Relaxed structures from a DFT study of the etch step (*Ge)(*GeCl)(*Si)SiCl → the surface without it + SiCl2(g) (SiCl2 leaving, with its neighbour's Cl) on Si0.5Ge0.5(100)-(2×1), with one Cl on each dimer atom

They can include metastable forms and reference structures, such as a clean host or a free molecule. Learned potentials proposed many of the starting structures, and made any amorphous part.

A slab (Cl6Ge28H16Si27), relaxed in r2SCAN+rVV10 with the first 32 atoms held:
77
Lattice="11.0667 0 0 0 11.0667 0 0 0 25" pbc="T T F"
H 3.596 0.844 6.008
H 9.13 0.837 6.005
H 4.705 1.918 6.013
H 10.255 1.961 6.027
H 0.814 3.578 6.035
H 6.37 3.603 6.013
H 1.926 4.693 6.019
H 7.489 4.716 6.039
H 9.122 6.337 6.039
H 3.593 6.367 6
H 4.722 7.495 6.027
H 10.248 7.492 6.04
H 0.82 9.111 6.042
H 6.348 9.117 6.04
H 1.931 10.231 6.012
H 7.464 10.232 6.009
Ge 2.767 0 6.954
Ge 8.3 0 6.954
Si 0 2.767 6.954
Ge 5.533 2.767 6.954
Ge 2.767 5.533 6.954
Si 8.3 5.533 6.954
Si 0 8.3 6.954
Si 5.533 8.3 6.954
Si 1.383 1.383 8.337
Ge 6.917 1.383 8.337
Si 4.15 4.15 8.337
Ge 9.683 4.15 8.337
Si 1.383 6.917 8.337
Si 6.917 6.917 8.337
Ge 4.15 9.683 8.337
Ge 9.683 9.683 8.337
Ge 0.004 0.041 9.749
Si 2.736 2.807 9.676
Si 0.045 5.515 9.713
Ge 5.526 5.542 9.716
Ge 2.73 8.304 9.724
Si 8.256 8.292 9.687
Si 5.544 11.051 9.724
Ge 8.35 2.724 9.763
Ge 4.132 1.406 11.02
Si 6.952 4.144 11.008
Ge 9.637 6.883 11.017
Si 1.384 4.129 11.13
Si 1.387 9.714 11.075
Si 9.729 1.384 11.207
Ge 4.125 6.95 11.18
Ge 6.902 9.646 11.164
Si 2.767 0.013 12.386
Ge 5.588 2.83 12.398
Si 8.223 5.491 12.39
Ge 11.034 8.32 12.377
Si 0.039 2.769 12.548
Ge 2.75 5.518 12.606
Si 5.497 8.289 12.631
Ge 8.336 11.051 12.598
Si 1.482 1.37 13.833
Si 6.733 6.632 13.826
Ge 9.587 4.122 13.875
Ge 4.499 4.387 13.94
Ge 1.269 6.962 13.936
Si 9.708 9.581 13.903
Si 4.098 9.796 13.86
Ge 6.952 1.475 13.956
Si 5.076 0.508 15.075
Ge 3.42 2.351 15.086
Si 10.483 5.977 15.094
Ge 8.652 7.64 15.067
Ge 2.226 8.901 15.1
Si 0.457 10.636 15.073
Ge 7.644 3.453 15.28
Cl 5.532 0.002 17.016
Cl 11.005 0.11 16.988
Cl 10.919 5.469 17.038
Cl 2.798 2.696 17.133
Cl 8.207 8.211 17.111
Cl 2.738 8.425 17.15

A slab (Cl6Ge28H16Si27), relaxed in r2SCAN+rVV10 with the first 32 atoms held:
77
Lattice="11.0667 0 0 0 11.0667 0 0 0 25" pbc="T T F"
H 3.596 0.844 6.008
H 9.13 0.837 6.005
H 4.705 1.918 6.013
H 10.255 1.961 6.027
H 0.814 3.578 6.035
H 6.37 3.603 6.013
H 1.926 4.693 6.019
H 7.489 4.716 6.039
H 9.122 6.337 6.039
H 3.593 6.367 6
H 4.722 7.495 6.027
H 10.248 7.492 6.04
H 0.82 9.111 6.042
H 6.348 9.117 6.04
H 1.931 10.231 6.012
H 7.464 10.232 6.009
Ge 2.767 0 6.954
Ge 8.3 0 6.954
Si 0 2.767 6.954
Ge 5.533 2.767 6.954
Ge 2.767 5.533 6.954
Si 8.3 5.533 6.954
Si 0 8.3 6.954
Si 5.533 8.3 6.954
Si 1.383 1.383 8.337
Ge 6.917 1.383 8.337
Si 4.15 4.15 8.337
Ge 9.683 4.15 8.337
Si 1.383 6.917 8.337
Si 6.917 6.917 8.337
Ge 4.15 9.683 8.337
Ge 9.683 9.683 8.337
Ge 0.02 0.025 9.748
Si 2.729 2.803 9.68
Si 0.042 5.51 9.702
Ge 5.516 5.553 9.701
Ge 2.749 8.283 9.73
Si 8.263 8.295 9.694
Si 5.549 11.059 9.717
Ge 8.336 2.736 9.78
Ge 4.137 1.402 11.018
Si 6.918 4.186 11.013
Ge 9.649 6.87 11.013
Si 1.347 4.117 11.128
Si 1.41 9.69 11.074
Si 9.739 1.37 11.19
Ge 4.145 6.937 11.206
Ge 6.907 9.677 11.161
Ge 5.586 2.833 12.397
Si 8.235 5.492 12.392
Ge 11.053 8.3 12.376
Si 2.789 11.058 12.383
Ge 8.367 0.006 12.62
Si 0.009 2.738 12.572
Ge 2.719 5.484 12.577
Si 5.539 8.317 12.617
Si 1.453 1.293 13.833
Si 6.889 6.804 13.846
Ge 7.088 1.665 13.926
Ge 9.403 3.983 13.876
Ge 1.231 6.883 13.927
Si 9.779 9.608 13.91
Si 4.178 9.828 13.853
Ge 4.263 4.206 13.971
Ge 8.757 7.732 15.037
Si 5.164 0.597 15.108
Ge 3.317 2.236 15.065
Si 10.391 5.883 15.134
Ge 2.279 8.848 15.086
Si 0.508 10.585 15.082
Ge 6.222 4.944 15.296
Cl 0.018 0.035 17.008
Cl 5.545 0.027 17.04
Cl 2.777 2.714 17.115
Cl 10.895 5.485 17.081
Cl 8.154 8.218 17.07
Cl 2.814 8.355 17.128
